Relaxed structures: Pmn21 Te2SO7(110) on P42/mnm SnO2(101)

1 cell of Te2SO7(110) on 2 of SnO2(101), with [001] along [010]; the film is strained by +3.4% and +2.2% in the plane and −2.1% along its normal. The learned potential PET-MAD placed the film on the substrate, for up to three pairs of terminations. DFT then relaxed up to 6 Å on each side of the interface, with the rest of the substrate held and the rest of the film rigid, and the same atoms of each slab alone.

The strained slab of Pmn21 Te2SO7(110) alone (56 O, 8 S and 16 Te atoms), relaxed in r2SCAN+rVV10:
80
Lattice="4.7519 0 0 0 11.4633 0 0 0 34.56" pbc="T T F"
O 3.823 11.173 6.711
O 2.235 8.438 7.144
O 0.776 6.499 7.391
Te 2.308 11.086 7.624
S 1.614 7.527 8.079
O 2.397 1.534 8.2
O 1.182 3.921 8.456
Te 4.291 4.877 8.464
O 2.626 6.803 8.912
O 0.727 8.329 8.999
O 3.051 10.45 9.459
O 0.277 0.408 9.575
Te 1.906 2.535 9.732
O 3.566 3.474 9.681
O 0.022 5.806 10.053
S 3.945 11.323 10.381
Te 4.296 7.574 10.703
O 3.089 0.946 10.935
O 4.375 10.434 11.449
O 1.235 7.636 11.551
O 2.043 3.955 12.325
O 3.622 6.563 12.314
O 0.716 1.991 12.799
Te 1.93 6.645 13.155
S 1.547 3.081 13.388
O 2.369 8.456 13.733
Te 4.338 0.376 13.963
O 1.296 11.009 14.089
O 2.636 2.473 14.165
O 0.695 3.93 14.298
O 3.072 5.969 14.934
O 0.268 7.418 15.058
O 3.671 10.351 15.139
Te 1.961 9.52 15.263
O 4.747 1.442 15.49
S 3.925 6.822 15.837
Te 4.305 3.252 16.069
O 3.09 7.908 16.43
O 1.242 3.331 16.912
O 4.417 5.95 16.905
O 3.622 2.189 17.653
O 2.043 11.044 17.663
O 0.716 9.081 18.138
Te 1.93 2.271 18.493
S 1.547 10.171 18.727
O 2.369 4.082 19.072
Te 4.338 7.466 19.301
O 1.296 6.635 19.428
O 2.636 9.563 19.503
O 0.695 11.02 19.637
O 3.072 1.596 20.273
O 0.268 3.045 20.396
O 3.671 5.978 20.478
Te 1.961 5.147 20.601
O 4.747 8.531 20.828
S 3.925 2.449 21.176
Te 4.305 10.342 21.407
O 3.09 3.534 21.768
O 4.417 1.577 22.244
O 1.242 10.421 22.25
O 3.611 9.34 23.015
O 1.999 6.543 23.115
O 0.716 4.575 23.643
Te 1.915 9.392 23.871
S 1.567 5.665 24.191
O 2.395 11.175 24.519
Te 4.274 2.995 24.847
O 1.181 2.041 24.876
O 2.654 5.124 24.993
O 0.672 6.542 25.103
O 3.093 8.646 25.581
O 0.244 10.166 25.666
Te 1.9 0.642 26.11
O 3.545 1.607 26.13
O 0.035 3.995 26.379
S 3.983 9.45 26.492
Te 4.694 5.922 26.963
O 3.156 10.485 27.178
O 4.605 8.536 27.427
O 1.47 5.828 27.872
